Relaxed structures from a DFT study of the reaction Ge-S + H2O → Ge-OH + H-S of one molecule with one Ge-S bond in amorphous GeS2

They can include metastable forms, forms that only their symmetry keeps from distorting, and reference structures, such as a clean host or a free molecule. Many lattices were held, and may come from another functional. Learned potentials proposed many of the starting structures, and made any amorphous part.

A cell of the film with the gas or its products, at a minimum along the reaction's path (34 Ge, 2 H, 1 O and 68 S atoms), relaxed in r2SCAN+rVV10:
105
Lattice="14.2272 -0.506 -0.2694 -0.4962 14.2241 -0.0402 -0.2698 -0.0432 13.937" pbc="T T T"
S 2.949 6.865 0.014
Ge 9.795 1.661 0.248
Ge 12.708 3.293 0.334
Ge 6.736 1.597 0.423
Ge 2.483 9.011 0.364
S 8.525 10.227 0.765
S 13.482 1.27 0.913
S 4.618 1.676 1.006
S 8.563 6.471 1.111
S 11.748 8.711 1.194
S -0.21 5.506 1.296
Ge 10.914 6.23 1.43
S 10.823 3.38 1.501
S 5.696 8.261 1.616
S 5.499 12.006 1.751
Ge 7.928 8.37 1.942
S 8.195 1.229 1.964
S 5.13 5.119 2.063
S -0.391 12.228 2.255
S 2.67 9.585 2.541
Ge 4.863 10.03 2.61
Ge 4.373 3.136 2.684
Ge 12.486 10.197 2.797
S 2.176 2.755 2.858
S 11.325 6.457 3.728
S 1.86 6.382 3.8
S 10.649 10.944 3.809
Ge 1.054 11.426 3.915
Ge 5.952 12.398 3.881
S 12.073 0.167 4.066
S 13.476 3.411 4.11
Ge 6.002 5.112 4.133
S 8.255 8.568 4.125
S 8.108 12.845 4.07
Ge 1.461 4.258 4.333
S -0.353 9.592 4.349
S 8.171 4.836 4.371
S 5.396 3.022 4.647
S 5.16 -0.188 4.658
Ge 9.382 6.702 4.705
S 5.365 10.42 4.737
H 11.179 4.414 5.155
Ge 11.423 12.492 5.195
Ge 13.225 1.586 5.366
S 5.226 6.741 5.446
Ge 3.048 6.329 5.69
O 10.524 4.476 5.872
H 10.127 3.595 5.96
S 13.384 11.841 6.073
S 8.331 1.418 6.21
Ge 8.172 13.414 6.208
S 0.935 1.175 6.315
S 2.425 4.275 6.347
S 9.565 7.457 6.832
Ge 4.808 13.551 6.781
S 11.84 2.006 7.048
S 2.358 7.974 7.045
S 2.943 12.384 7.027
S 10.111 12.701 7.024
S 13.13 5.812 7.073
S 6.611 12.363 7.395
S -0.441 14.01 7.493
S 6.945 4.171 7.664
Ge 7.152 1.985 8.001
Ge 11.226 6.554 8.008
S 5.09 1.109 8.11
Ge 12.54 3.889 8.07
S 5.638 8.523 8.328
Ge 3.686 7.61 8.791
S 3.754 5.412 9.13
S 10.78 4.681 9.193
S 0.775 11.094 9.224
Ge 2.643 12.311 9.221
S 11.962 8.236 9.37
S 8.546 9.416 9.397
S 0.027 3.483 9.466
Ge 5.858 4.789 9.521
S 8.4 1.522 9.821
S 2.552 0.038 10.156
Ge 6.853 8.198 10.159
S 4.559 11.67 10.189
S 2.615 8.459 10.548
S 7.284 6.053 10.676
Ge 10.284 8.879 10.684
S 5.131 3.075 10.773
S 0.257 11.258 11.2
S 13.395 -0.012 11.296
Ge 6.932 1.955 11.416
Ge 4.086 9.871 11.396
Ge -0.266 4.163 11.53
S -0.08 6.363 11.51
Ge 0.523 13.463 11.525
S 10.834 10.639 11.991
S 11.927 3.209 12.105
S 6.013 9.01 12.053
S 9.632 7.528 12.345
S 6.332 0.164 12.58
S 1.356 3.221 12.729
S 7.669 3.18 13.19
Ge 0.228 1.363 13.336
S 3.26 10.658 13.309
Ge 0.454 6.72 13.613
Ge 9.991 9.359 13.615
S 1.169 13.92 13.62
S 0.048 8.901 13.89

A cell of the film with the gas or its products, at a minimum along the reaction's path (34 Ge, 2 H, 1 O and 68 S atoms), relaxed in r2SCAN+rVV10:
105
Lattice="14.2272 -0.506 -0.2694 -0.4962 14.2241 -0.0402 -0.2698 -0.0432 13.937" pbc="T T T"
Ge 10.006 1.536 0.1
Ge 2.466 8.962 0.117
Ge 12.863 3.266 0.156
Ge 6.918 1.447 0.317
S 13.662 1.256 0.766
S 8.571 10.208 0.784
S 4.812 1.577 0.921
S -0.011 5.458 1.035
S 8.812 6.486 1.173
S 10.954 3.346 1.274
S 11.904 8.754 1.251
S 5.757 8.155 1.516
S 5.474 11.905 1.557
Ge 11.133 6.29 1.705
S 8.414 1.173 1.836
Ge 7.979 8.347 1.931
S 5.461 5.014 1.977
S -0.308 12.278 2.147
S 2.638 9.505 2.305
Ge 4.84 9.932 2.419
S 2.385 2.731 2.636
Ge 4.589 3.069 2.562
Ge 12.6 10.289 2.808
S 2.146 6.337 3.587
S 10.714 10.98 3.75
Ge 1.245 11.471 3.698
Ge 5.887 12.315 3.693
S 12.098 0.185 3.794
S 13.656 3.527 3.775
S 8.045 12.733 3.916
S 11.415 6.51 4.035
Ge 1.645 4.227 4.093
Ge 6.232 4.982 4.096
S 8.248 8.595 4.12
S 8.415 4.794 4.401
S -0.21 9.759 4.39
S 4.584 13.97 4.366
S 5.55 2.916 4.554
S 5.263 10.351 4.558
Ge 9.392 6.782 4.761
Ge 13.199 1.73 5.009
Ge 11.405 12.614 5.083
S 5.421 6.617 5.388
Ge 3.23 6.23 5.532
Ge 8.07 13.383 6.033
S 8.229 1.372 6.055
S 2.546 4.19 6.141
S 13.324 12.036 6.073
S 0.802 1.374 6.248
S 11.549 2.348 6.331
Ge 4.692 13.525 6.539
S 2.85 12.328 6.805
S 9.208 7.391 6.93
S 2.467 7.843 6.889
S 10.032 12.778 6.871
S 14.053 -0.457 7.201
S 6.479 12.331 7.191
S 12.69 5.802 7.5
S 4.907 1.13 7.784
S 7.036 4.066 7.775
Ge 7.029 1.839 7.855
Ge 12.24 3.654 7.98
Ge 10.962 6.997 8.235
S 5.698 8.373 8.28
Ge 3.719 7.488 8.691
S 0.738 11.07 9.024
Ge 2.616 12.262 9.006
S -0.104 3.3 9.12
S 3.741 5.294 9.102
S 10.457 3.26 9.19
S 11.923 8.776 9.223
S 8.504 9.418 9.502
S 8.089 0.937 9.615
Ge 5.822 4.645 9.559
H 9.24 6.082 9.555
O 10.181 6.305 9.698
H 10.486 4.473 9.798
S 2.572 -0.015 9.971
S 4.543 11.6 9.953
Ge 6.822 8.133 10.178
S 2.575 8.437 10.349
S 5.085 2.893 10.749
S 7.181 5.972 10.768
Ge 10.322 9.047 10.761
S 0.274 11.198 11.017
S 13.423 -0.114 11.177
Ge -0.233 3.99 11.225
S 0.055 6.191 11.167
Ge 4.027 9.857 11.218
Ge 6.866 1.666 11.288
Ge 0.568 13.392 11.357
S 12.017 3.124 11.949
S 5.898 8.983 12.003
S 10.804 10.79 12.114
S 1.443 3.098 12.382
S 9.863 7.584 12.38
S 6.359 -0.07 12.562
S 7.801 2.944 12.936
S 3.197 10.664 13.118
Ge 0.328 1.294 13.157
Ge 0.582 6.594 13.273
S 1.275 13.856 13.432
S 0.065 8.757 13.518
S 2.791 6.803 13.697
Ge 10.093 9.386 13.7

A cell of the film after the reaction (34 Ge, 2 H, 1 O and 68 S atoms), relaxed in r2SCAN+rVV10:
105
Lattice="14.2272 -0.506 -0.2694 -0.4962 14.2241 -0.0402 -0.2698 -0.0432 13.937" pbc="T T T"
Ge 10.004 1.532 0.13
Ge 2.465 8.969 0.12
Ge 12.857 3.273 0.17
Ge 6.92 1.453 0.34
S 8.562 10.197 0.736
S 13.659 1.264 0.774
S 4.812 1.574 0.939
S -0.022 5.469 1.05
S 8.776 6.466 1.135
S 11.886 8.748 1.24
S 10.953 3.35 1.298
S 5.738 8.16 1.5
Ge 11.11 6.276 1.636
S 5.48 11.911 1.567
S 8.41 1.189 1.867
Ge 7.966 8.338 1.883
S 5.456 5.011 1.986
S -0.32 12.274 2.126
S 2.637 9.512 2.308
Ge 4.84 9.937 2.422
Ge 4.589 3.065 2.581
S 2.385 2.727 2.658
Ge 12.588 10.287 2.791
S 2.148 6.335 3.602
S 10.707 10.982 3.74
Ge 1.232 11.476 3.683
Ge 5.893 12.315 3.705
S 12.108 0.182 3.793
S 13.659 3.53 3.8
S 8.049 12.738 3.927
S 11.418 6.478 3.966
Ge 1.648 4.227 4.115
Ge 6.235 4.984 4.101
S 8.257 8.597 4.065
S 8.418 4.797 4.4
S -0.219 9.757 4.369
S 4.59 13.968 4.382
S 5.556 2.918 4.569
S 5.271 10.347 4.562
Ge 9.406 6.789 4.709
Ge 13.206 1.721 5.018
Ge 11.409 12.608 5.077
S 5.427 6.62 5.393
Ge 3.237 6.231 5.544
Ge 8.077 13.384 6.044
S 8.234 1.374 6.075
S 13.33 12.024 6.06
S 0.812 1.361 6.25
S 2.555 4.191 6.158
S 11.554 2.317 6.348
Ge 4.699 13.521 6.555
S 2.853 12.331 6.816
S 9.254 7.471 6.86
S 2.473 7.84 6.902
S 10.043 12.777 6.872
S 14.067 -0.476 7.199
S 6.489 12.329 7.203
S 12.681 5.786 7.448
S 4.914 1.124 7.805
S 7.032 4.065 7.794
Ge 7.034 1.838 7.877
Ge 12.24 3.648 7.978
Ge 10.969 7.002 8.187
S 5.701 8.362 8.288
Ge 3.72 7.482 8.706
S 0.739 11.072 9.037
Ge 2.616 12.266 9.017
S -0.103 3.31 9.132
S 3.739 5.29 9.124
S 10.462 3.262 9.2
S 11.943 8.753 9.211
H 9.223 6.076 9.463
S 8.513 9.403 9.49
S 8.096 0.937 9.636
Ge 5.821 4.643 9.582
O 10.155 6.313 9.633
H 10.488 4.481 9.796
S 2.568 -0.01 9.978
S 4.545 11.606 9.958
Ge 6.83 8.127 10.184
S 2.58 8.439 10.361
Ge 10.335 9.024 10.739
S 5.09 2.887 10.771
S 7.179 5.97 10.788
S 0.268 11.207 11.028
S 13.417 -0.105 11.183
Ge -0.244 4.006 11.233
S 0.033 6.208 11.179
Ge 4.035 9.861 11.222
Ge 6.875 1.665 11.31
Ge 0.563 13.401 11.365
S 12.008 3.135 11.963
S 5.911 8.996 12.004
S 10.82 10.77 12.086
S 1.432 3.116 12.391
S 9.873 7.565 12.361
S 6.375 -0.07 12.588
S 7.805 2.946 12.958
S 3.202 10.668 13.122
Ge 0.321 1.306 13.16
Ge 0.565 6.609 13.286
S 1.272 13.872 13.438
S 0.06 8.774 13.53
S 2.775 6.806 13.704
Ge 10.097 9.377 13.671

A cell of the film after the gas was taken out (34 Ge and 68 S atoms), relaxed in r2SCAN+rVV10:
102
Lattice="14.2272 -0.506 -0.2694 -0.4962 14.2241 -0.0402 -0.2698 -0.0432 13.937" pbc="T T T"
Ge 9.947 1.521 0.188
Ge 12.793 3.217 0.225
Ge 2.503 8.906 0.189
Ge 6.888 1.473 0.312
S 13.589 1.202 0.807
S 8.597 10.113 0.757
S 4.77 1.574 0.883
S -0.072 5.407 1.111
S 8.705 6.373 1.168
S 11.867 8.626 1.28
S 10.93 3.287 1.419
Ge 11.048 6.143 1.586
S 5.761 8.129 1.554
S 5.498 11.886 1.634
S 8.321 1.12 1.881
Ge 7.989 8.272 1.936
S 5.421 4.964 2.006
S -0.283 12.17 2.118
S 2.675 9.455 2.377
Ge 4.873 9.905 2.486
Ge 4.551 3.014 2.584
S 2.348 2.659 2.708
Ge 12.601 10.208 2.788
S 2.111 6.256 3.638
S 10.737 10.979 3.713
Ge 1.237 11.401 3.725
Ge 5.942 12.273 3.769
S 13.622 3.482 3.913
S 11.414 6.306 3.899
S 12.026 0.218 3.955
S 8.103 12.678 3.962
Ge 6.218 4.919 4.113
S 8.324 8.523 4.116
Ge 1.617 4.151 4.186
S 8.403 4.719 4.408
S -0.23 9.69 4.402
S 4.658 13.919 4.491
S 5.538 2.848 4.567
S 5.328 10.299 4.621
Ge 9.446 6.683 4.732
Ge 11.447 12.55 5.116
Ge 13.097 1.745 5.212
S 5.422 6.569 5.391
Ge 3.233 6.185 5.561
S 8.311 1.277 6.057
S 13.399 11.992 6.051
Ge 8.155 13.29 6.092
S 2.561 4.15 6.214
S 0.723 1.397 6.416
S 11.491 2.445 6.579
Ge 4.817 13.46 6.663
S 9.491 7.406 6.881
S 2.51 7.831 6.896
S 2.935 12.319 6.905
S 10.103 12.651 6.927
S 13.055 5.877 7.021
S 13.552 13.669 7.24
S 6.593 12.23 7.269
S 7.06 4.05 7.609
Ge 7.212 1.85 7.889
Ge 12.421 3.935 7.945
S 5.133 1.011 8.01
Ge 11.218 6.628 8.051
S 5.753 8.406 8.252
Ge 3.792 7.487 8.678
S 3.867 5.301 9.084
S 0.786 11.031 9.087
Ge 2.67 12.22 9.1
S 10.725 4.725 9.156
S -0.199 3.286 9.256
S 12.007 8.272 9.389
Ge 5.974 4.669 9.461
S 8.602 9.387 9.47
S 8.493 1.341 9.676
S 2.598 -0.056 10.049
Ge 6.916 8.089 10.116
S 4.595 11.565 10.052
S 2.642 8.388 10.362
S 7.405 5.953 10.604
S 5.263 2.943 10.706
Ge 10.344 8.849 10.753
S 0.275 11.167 11.067
S 13.412 -0.144 11.203
Ge 7.074 1.807 11.304
Ge -0.291 4.013 11.338
S 0.033 6.197 11.272
Ge 4.106 9.773 11.262
Ge 0.563 13.365 11.406
S 11.94 3.134 12.013
S 5.983 8.857 11.982
S 10.921 10.577 12.079
S 9.766 7.436 12.385
S 6.482 0.022 12.482
S 1.381 3.088 12.476
S 7.84 3.031 13.066
Ge 0.281 1.261 13.207
S 3.271 10.571 13.166
Ge 0.553 6.576 13.381
S 1.238 13.836 13.49
S 0.085 8.748 13.638
Ge 10.11 9.25 13.684
S 2.768 6.731 13.777
